Relaxed crystal structures

SrMn(CO3)2 (R-3), relaxed in r2SCAN+U:
{"group": "R-3", "cell": {"a": 4.992, "c": 16.876}, "sites": [["Sr", "3a", 0, 0, 0], ["Mn", "3b", 0, 0, 0.5], ["C", "6c", 0, 0, 0.2423], ["O", "18f", 0.0447, 0.2771, 0.2436]]}

SrMn(CO3)2 (R-3c), relaxed in r2SCAN+U:
{"group": "R-3c", "cell": {"a": 4.973, "c": 34.09}, "sites": [["Sr", "6a", 0, 0, 0.25], ["Mn", "6b", 0, 0, 0], ["C", "12c", 0, 0, 0.1291], ["O", "36f", 0.0435, 0.2776, 0.1284]]}

CaMn(CO3)2 (P-3), relaxed in r2SCAN+U:
{"group": "P-3", "cell": {"a": 4.873, "c": 6.122}, "sites": [["Ca", "1b", 0, 0, 0.5], ["Mn", "1a", 0, 0, 0], ["C", "2d", "1/3", "2/3", 0.2289], ["O", "6g", 0.2821, 0.3809, 0.2314]]}

SrMn(CO3)2 (P-31c), relaxed in r2SCAN+U:
{"group": "P-31c", "cell": {"a": 4.984, "c": 11.334}, "sites": [["Sr", "2d", "2/3", "1/3", 0.25], ["Mn", "2b", 0, 0, 0], ["C", "4f", "1/3", "2/3", 0.1117], ["O", "12i", 0.2931, 0.3909, 0.114]]}

SrMn(CO3)2 (R32), relaxed in r2SCAN+U:
{"group": "R32", "cell": {"a": 4.946, "c": 17.335}, "sites": [["Sr", "3a", 0, 0, 0], ["Mn", "3b", 0, 0, 0.5], ["C", "6c", 0, 0, 0.2445], ["O", "18f", 0.0571, 0.2837, 0.2459]]}

SrMn(CO3)2 (P-1), relaxed in r2SCAN+U:
{"group": "P-1", "cell": {"a": 5.007, "b": 6.284, "c": 8.005, "alpha": 72.69, "beta": 89.69, "gamma": 88.93}, "sites": [["Sr", "2i", 0.2385, 0.2725, 0.222], ["Mn", "2i", 0.2267, 0.2515, 0.7337], ["C", "2i", 0.2705, 0.7386, 0.4914], ["C", "2i", 0.2801, 0.7629, 0.008], ["O", "2i", 0.0362, 0.7123, 0.0511], ["O", "2i", 0.1323, 0.8629, 0.363], ["O", "2i", 0.1507, 0.6072, 0.6238], ["O", "2i", 0.335, 0.9073, 0.8616], ["O", "2i", 0.4707, 0.6538, 0.1058], ["O", "2i", 0.473, 0.2521, 0.5108]]}

SrMn(CO3)2 (P63/m), relaxed in r2SCAN+U:
{"group": "P6_3/m", "cell": {"a": 4.965, "c": 11.449}, "sites": [["Sr", "2d", "2/3", "1/3", 0.25], ["Mn", "2b", 0, 0, 0], ["C", "4f", "1/3", "2/3", 0.1111], ["O", "12i", 0.2943, 0.3903, 0.1134]]}
